Relaxed surfaces of ScNb4C4 (C2/m)

Miller indices refer to the conventional cell with roughly a = 10.5 Å, b = 3.2 Å, c = 7.8 Å, beta = 119.1°. A slab's termination, or an adsorbate's site, needn't be the most stable one. Unless it was free, the lattice is the bulk crystal's, which may come from another functional.

A (31-2) slab (20 C, 20 Nb and 5 Sc atoms), relaxed in r2SCAN:
45
Lattice="7.05 0 0 -0.0215 7.114 0 0 0 24.0324" pbc="T T F"
C 6.333 2.204 7.406
C 2.186 0.718 7.471
C 0.715 4.893 7.47
C 4.839 6.356 7.477
Sc -0.016 7.084 7.466
Nb 4.286 1.276 7.639
Nb 5.719 4.303 7.638
Nb 1.315 2.794 7.683
Nb 2.727 5.782 7.745
Nb 2.076 0.66 9.701
C 4.208 1.384 9.746
C 5.624 4.269 9.715
Sc 6.352 2.069 9.791
C 1.432 2.784 9.783
Nb 3.563 3.452 9.848
Nb 0.649 4.925 9.814
Nb 4.998 6.422 9.79
C -0.005 7.034 9.789
Nb 1.354 2.833 11.942
Nb 4.281 1.415 11.984
C 3.483 3.514 11.998
Sc 5.633 4.21 12.016
C 0.732 4.906 12.034
C 4.918 6.384 11.976
Nb 6.984 7.005 12.049
C 6.347 2.036 12.057
Nb 2.861 5.587 12.091
C 4.22 1.386 14.244
Nb 6.267 1.998 14.242
Nb 3.566 3.495 14.219
Nb 0.652 4.967 14.184
C 2.783 5.636 14.249
Sc 4.913 6.351 14.242
Nb 2.16 0.646 14.331
C 5.641 4.151 14.318
C 0.007 7.036 14.286
Nb 1.488 2.638 16.287
Nb 2.9 5.626 16.349
Nb 7.001 0.03 16.394
Nb 5.546 4.116 16.394
C 2.05 0.588 16.561
Sc 4.231 1.336 16.566
C 6.426 2.064 16.555
C 3.5 3.527 16.563
C 4.932 6.216 16.626

A (101) slab (20 C, 20 Nb and 5 Sc atoms), relaxed in r2SCAN:
45
Lattice="3.1612 0 0 0 16.0084 0 0 0 23.9646" pbc="T T F"
C 1.581 1.444 7.434
C 1.581 4.659 7.495
Sc 0 6.385 7.452
C 1.581 8.095 7.47
C 1.581 11.227 7.485
Nb 0 0.06 7.644
Nb 0 12.588 7.627
Nb 0 3.182 7.663
Nb 0 9.516 7.768
C 0 3.231 9.723
Nb 1.581 4.812 9.7
C 0 6.377 9.743
C 0 12.737 9.714
C 0 15.924 9.724
Sc 1.581 1.587 9.768
Nb 1.581 7.845 9.756
Nb 1.581 11.221 9.831
Nb 1.581 14.335 9.86
Nb 0 0.028 11.912
Nb 0 3.098 11.944
C 1.581 7.922 11.949
C 1.581 1.608 12.016
Nb 0 6.432 12.02
C 1.581 11.112 11.988
Sc 0 12.769 11.982
C 1.581 14.426 11.977
Nb 0 9.502 12.053
Nb 1.581 11.203 14.105
Nb 1.581 14.317 14.134
Nb 1.581 1.685 14.209
C 0 3.152 14.222
C 0 6.299 14.241
Sc 1.581 7.943 14.196
C 0 9.614 14.24
Nb 1.581 4.718 14.265
C 0 12.801 14.251
Nb 0 0.014 16.196
Nb 0 6.348 16.301
Nb 0 9.47 16.321
Nb 0 12.951 16.338
C 1.581 1.435 16.494
Sc 0 3.144 16.512
C 1.581 4.871 16.47
C 1.581 8.086 16.53
C 1.581 14.311 16.479

A (001) slab (8 C, 8 Nb and 2 Sc atoms), relaxed in r2SCAN:
18
Lattice="3.1612 0 0 -1.5806 5.3033 0 0 0 26.8636" pbc="T T F"
Nb 0 4.787 7.572
C 0 0.855 7.952
Nb 1.581 2.239 8.75
C 0 3.77 9.348
Sc 1.581 5.272 10.106
C 1.581 1.487 10.742
Nb 0 2.946 11.364
C 1.581 4.341 12.13
Nb 1.581 0.423 12.683
Nb 1.581 3.496 14.181
C 0 4.881 14.734
Nb 0 0.973 15.5
C 1.581 2.431 16.122
Sc 0 3.95 16.758
C 0 0.148 17.515
Nb 1.581 1.68 18.114
C 0 3.064 18.911
Nb 1.581 4.435 19.292

A (201) slab (16 C, 16 Nb and 4 Sc atoms), relaxed in r2SCAN:
36
Lattice="3.1612 0 0 1.5806 11.4163 0 0 0 26.817" pbc="T T F"
Nb 1.581 8.849 7.651
C 3.161 7.497 7.778
C 3.161 4.484 8.368
Nb 1.581 5.943 8.386
Sc 1.581 2.848 8.657
C 3.161 1.198 9.016
Nb 3.161 11.186 9.404
C 1.581 9.49 9.605
Nb 3.161 8.038 10.056
Nb 3.161 4.71 10.642
C 1.581 3.275 10.916
Nb 3.161 1.734 11.161
C 1.581 0.188 11.475
Sc 1.581 9.995 11.815
C 3.161 8.361 12.178
Nb 1.581 6.792 12.571
C 3.161 5.222 12.777
Nb 1.581 3.777 13.143
Nb 1.581 0.484 13.674
C 1.581 10.456 14.04
Nb 3.161 8.886 14.246
C 1.581 7.317 14.639
Sc 3.161 5.683 15.002
C 1.581 4.073 15.342
Nb 3.161 2.527 15.656
C 1.581 0.986 15.901
Nb 1.581 10.968 16.175
Nb 1.581 7.64 16.761
C 3.161 6.188 17.212
Nb 1.581 4.492 17.413
C 3.161 3.063 17.801
Sc 1.581 1.413 18.16
Nb 3.161 9.735 18.431
C 1.581 11.194 18.449
C 1.581 8.18 19.039
Nb 3.161 6.829 19.166
